Relaxed surfaces of Sc2RuGe2 (C2/m)

Miller indices refer to the conventional cell with roughly a = 10.2 Å, b = 4.1 Å, c = 9.7 Å, beta = 118.0°. A slab's termination, or an adsorbate's site, needn't be the most stable one. Unless it was free, the lattice is the bulk crystal's, which may come from another functional.

A (20-1) slab (12 Ge, 6 Ru and 12 Sc atoms), relaxed in r2SCAN:
30
Lattice="4.1374 0 0 2.0687 8.5452 0 0 0 28.4412" pbc="T T F"
Ge 4.137 3.679 7.507
Sc 2.069 5.72 7.701
Sc 4.137 1.001 7.999
Ge 4.137 7.562 8.316
Ru 2.069 3.144 8.668
Ru 4.137 5.307 9.449
Ge 2.069 0.962 10.003
Sc 2.069 7.502 10.454
Ge 2.069 4.744 10.563
Sc 4.137 2.678 10.775
Sc 4.137 5.488 12.514
Ge 2.069 3.426 12.753
Sc 2.069 0.675 12.975
Ge 2.069 7.169 13.374
Ru 4.137 2.794 13.768
Ru 2.069 4.98 14.673
Ge 4.137 0.605 15.067
Sc 4.137 7.099 15.466
Ge 4.137 4.348 15.688
Sc 2.069 2.286 15.927
Sc 2.069 5.096 17.667
Ge 4.137 3.03 17.879
Sc 4.137 0.272 17.987
Ge 4.137 6.812 18.438
Ru 2.069 2.467 18.993
Ru 4.137 4.63 19.774
Ge 2.069 0.212 20.125
Sc 2.069 6.773 20.442
Sc 4.137 2.054 20.74
Ge 2.069 4.095 20.934
